Relaxed point defects in KCB5 (P31)

Each is one defect in a periodic cell, named by the atoms that it adds and removes. Nearby atoms may have rearranged, and its site needn't be the most stable one. Unless it was free, the lattice is the bulk crystal's, which may come from another functional.

One interstitial H atom (B90C18HK18, charge +1), loosely relaxed in r2SCAN+rVV10:
127
Lattice="8.7283 5.0393 0 0 10.0786 0 0 0 14.2333" pbc="T T T"
B 1.134 10.647 0.606
H 0.502 1.651 0.699
B 4.841 4.121 0.741
B 3.984 5.617 0.667
C 5.663 5.595 0.677
B 7.745 9.157 0.747
C 2.791 10.632 0.662
B 6.895 10.646 0.672
C 8.579 10.626 0.684
B 1.914 9.159 0.758
K 1.993 3.44 1.203
K 4.829 8.419 1.184
K 7.735 13.432 1.179
B 1.013 6.233 1.62
B 6.798 6.234 1.628
B 2.759 6.265 1.646
B 3.934 11.275 1.624
B 8.518 6.278 1.687
B 1.88 7.76 1.726
B 7.689 7.776 1.738
B 5.673 11.29 1.652
B 4.809 12.797 1.717
B 1.874 5.686 3.042
B 4.787 10.716 3.044
B 7.693 5.663 3.057
C 6.861 7.139 3.055
C 1.047 7.151 3.051
B 2.741 7.17 3.112
B 8.546 7.176 3.14
C 3.957 12.185 3.051
B 5.65 12.204 3.112
K 4.83 5.011 3.568
K 1.948 10.051 3.586
K 7.749 10.068 3.571
B 2.819 2.794 3.993
B 1.934 4.301 4.022
B 5.726 7.825 4.005
B 4.847 9.331 4.019
B 8.642 12.868 3.998
B 7.762 14.362 4.022
B 1.062 2.802 4.092
B 3.969 7.833 4.091
B 6.88 12.87 4.09
C 2.009 2.367 5.423
B 2.87 3.816 5.414
C 4.92 7.403 5.426
B 5.783 8.854 5.417
C 7.831 12.446 5.424
B 8.693 13.892 5.419
B 1.149 3.828 5.482
B 4.063 8.863 5.482
B 6.97 13.905 5.482
K 1.961 6.717 5.935
K 4.869 11.756 5.933
K 7.779 6.719 5.951
B 4.038 4.555 6.394
B 4.892 6.077 6.368
B 1.13 9.597 6.396
B 6.947 9.597 6.396
B 1.985 11.119 6.368
B 7.801 11.119 6.369
B 5.773 4.555 6.457
B 2.866 9.595 6.46
B 8.682 9.596 6.459
B 3.985 5.607 7.787
C 5.669 5.589 7.795
B 1.077 10.649 7.788
C 2.761 10.63 7.796
B 6.894 10.649 7.788
C 8.578 10.63 7.796
B 4.841 4.114 7.853
B 1.93 9.154 7.854
B 7.748 9.156 7.855
K 1.928 3.373 8.295
K 4.836 8.411 8.299
K 7.746 13.45 8.297
B 1.012 6.228 8.737
B 6.83 6.23 8.738
B 3.924 11.269 8.738
B 2.758 6.246 8.766
B 8.575 6.248 8.767
B 1.895 7.752 8.829
B 7.712 7.756 8.832
B 5.668 11.287 8.769
B 4.805 12.794 8.832
B 1.871 5.677 10.158
B 7.688 5.677 10.158
C 1.046 7.145 10.164
C 6.863 7.148 10.166
B 2.738 7.161 10.225
B 8.557 7.162 10.225
B 4.779 10.718 10.162
C 3.957 12.186 10.166
B 5.649 12.203 10.228
K 1.928 10.051 10.647
K 4.838 5.014 10.659
K 7.746 10.055 10.663
B 2.824 2.797 11.104
B 1.931 4.297 11.139
B 5.723 7.838 11.107
B 4.831 9.34 11.146
B 8.641 12.868 11.107
B 7.752 14.372 11.137
B 1.059 2.798 11.197
B 3.964 7.832 11.202
B 6.88 12.873 11.204
C 2.018 2.366 12.527
B 2.873 3.818 12.529
C 4.918 7.402 12.539
B 5.776 8.853 12.534
C 7.834 12.437 12.539
B 8.691 13.885 12.524
B 1.151 3.815 12.602
B 4.058 8.844 12.606
B 6.975 13.897 12.603
K 1.957 6.701 13.029
K 7.738 6.704 12.994
K 4.882 11.759 13.031
B 2.011 11.118 13.441
B 4.041 4.556 13.511
B 4.891 6.077 13.477
B 1.144 9.585 13.476
B 6.945 9.589 13.515
B 7.808 11.107 13.483
B 5.776 4.554 13.576
B 2.868 9.589 13.573
B 8.683 9.575 13.586
